Relaxed point defects in VCsBeO4 (F-43m)

Each is one defect in a periodic cell, named by the atoms that it adds and removes. Nearby atoms may have rearranged, and its site needn't be the most stable one. Unless it was free, the lattice is the bulk crystal's, which may come from another functional.

One O vacancy (Be12Cs12O47V12), relaxed in r2SCAN:
83
Lattice="7.7183 0 7.7183 0 -7.7183 -7.7183 15.4365 15.4365 7.7183" pbc="T T T"
Be 2.152 -5.566 -5.549
O 2.866 -6.733 -4.837
O 0.985 -4.853 -4.837
V 3.887 -7.692 -3.815
V 0.026 -3.832 -3.815
Cs 3.968 -3.75 -3.757
Cs 7.753 0.035 -3.813
O 4.849 -6.673 -2.858
O 1.045 -2.869 -2.858
Be 5.814 -5.738 -1.895
Be 1.98 -1.904 -1.895
O 6.746 -6.623 -0.97
O 4.863 -4.797 -0.956
O 2.921 -2.856 -0.956
O 1.095 -0.973 -0.97
O 8.723 -0.969 -0.925
O 6.749 1.004 -0.925
V 3.888 -3.83 0.049
Cs 7.739 -3.844 0.04
Cs 3.874 0.021 0.04
Cs 11.606 0.042 0.042
Cs 7.761 3.887 0.042
V 7.742 0.024 0.057
V 11.608 3.889 0.051
O 4.875 -2.843 1.039
O 6.76 -0.958 1.047
O 8.731 1.013 1.036
O 10.615 2.896 1.023
O 12.58 4.862 1.055
O 14.466 6.748 1.13
Be 5.816 -1.902 1.976
Be 9.678 1.959 1.972
Be 13.527 5.808 2.007
O 6.762 -2.842 2.927
O 4.877 -0.956 2.927
O 12.615 -0.937 2.896
O 10.624 1.019 2.916
O 8.737 2.906 2.916
O 6.781 4.897 2.896
O 14.45 4.842 2.961
O 12.561 6.732 2.961
Cs 7.757 0.039 3.903
V 11.622 0.035 3.89
V 7.753 3.903 3.89
Cs 11.602 3.884 3.911
V 15.469 3.877 3.922
Cs 15.456 7.738 3.897
V 11.596 7.75 3.922
O 10.658 -0.986 4.854
O 12.596 1.018 4.892
O 6.732 2.94 4.854
O 14.502 2.884 4.92
O 8.736 4.878 4.892
O 16.459 4.875 4.895
O 10.602 6.784 4.92
O 18.348 6.764 4.894
O 12.594 8.741 4.895
O 14.482 10.63 4.894
Be 13.543 1.949 5.84
Be 9.667 5.824 5.84
Be 17.4 5.817 5.839
Be 13.535 9.681 5.839
O 12.593 2.906 6.78
O 10.625 4.875 6.78
O 18.344 4.881 6.783
O 16.461 6.772 6.77
O 14.49 8.743 6.77
O 12.599 10.625 6.783
V 11.61 3.891 7.758
Cs 19.327 7.749 7.779
V 15.472 7.753 7.754
Cs 15.467 11.608 7.779
O 10.598 2.88 8.736
O 14.476 6.758 8.719
O 18.336 10.618 8.75
O 12.585 4.867 8.754
O 16.449 8.73 8.755
Be 13.551 5.832 9.676
Be 17.395 9.676 9.696
O 18.337 8.733 10.641
O 16.451 10.618 10.641
Cs 19.321 11.602 11.626
V 23.014 15.296 15.314
